RaBe2AsP (Cmcm)

This crystal was modelled from RaBe2P2 (I4/mmm; itself a constructed crystal) by replacing 50% of the P by As in an ordered pattern.

HSE06: hybrid DFT (our DFT code), gave the structure
r2SCAN: meta-GGA DFT (our DFT code), relaxed for itself
LDA+SOC: plane-wave DFT (VASP), at the HSE06 geometry
PET-MAD-S 1.6: machine-learned potential, relaxed for itself

Computing times, on virtual CPUs of a shared Intel Xeon server
Method | k-points | One run
HSE06 (our DFT code) | 3×3×3 | 4.6 min on 1 CPU
HSE06 (VASP) | 3×3×3 | not given
r2SCAN (our DFT code) | 5×5×5 | 3.3 min on 1 CPU
LDA+SOC (VASP) | 5×5×5 | not given
r2SCAN+SOC (our DFT code) | 5×5×5 | 5.9 min on 6 CPUs
DD-r2SCANH (VASP) | 3×3×3 | not given
PET-MAD-S 1.6 | n/a | under 1 s on 1 CPU
One run is the wall time to compute the 10-atom cell from scratch, at fixed geometry with those k-points, plus any analysis of its bands, orbitals and charges, which differs between methods. One run of DD-r2SCANH (VASP) leaves out the run for its permittivity. Semilocal runs correct the energies, forces and stresses of HSE06 (our DFT code) and HSE06 (VASP) for a coarse k-mesh, and a single run's time leaves them out.

The formation energy's elemental references include orthorhombic P. The HSE06 k-mesh is coarse, which can put its gap about 0.05 eV off.

The crystal is orthorhombic (Cmcm). Its primitive cell in POSCAR format:
RaBe2AsP
1.0
-3.8415 -3.8415 0
-3.8442 3.8442 0
-1.9221 1.9221 -6.6217
Be As P Ra
4 2 2 2
Direct
0.75 0.4875 0.5
0.25 0.0125 0.5
0.25 0.4875 0.5
0.75 0.0125 0.5
0.5 0.8471 0.3059
0 0.6529 0.6941
0 0.3427 0.3146
0.5 0.1573 0.6854
0 0.9981 0.0037
0.5 0.5019 0.9963

Be has 2 As at 2.35 and 2 P at 2.24 Å.

Property | Method and value
Band gap (eV) | HSE06 gives 0.93, r2SCAN gives 0.67, LDA+SOC gives 0.11
Formation energy (eV/atom) | HSE06 gives −0.719, r2SCAN gives −0.754, PET-MAD-S 1.6 gives −0.751
Volume per atom (Å³) | HSE06 gives 19.56, r2SCAN gives 19.81, PET-MAD-S 1.6 gives 20.13
Bulk modulus (GPa) | PET-MAD-S 1.6 gives 55
Harmonic-mean electron mass (m_e) | r2SCAN gives 0.466
Harmonic-mean hole mass (m_e) | r2SCAN gives 0.25
Shear modulus (GPa) | PET-MAD-S 1.6 gives 37

In HSE06 the gap is indirect; the valence edge is mainly As p and P p.

At 0 K, HSE06 finds no imaginary vibration at the zone centre.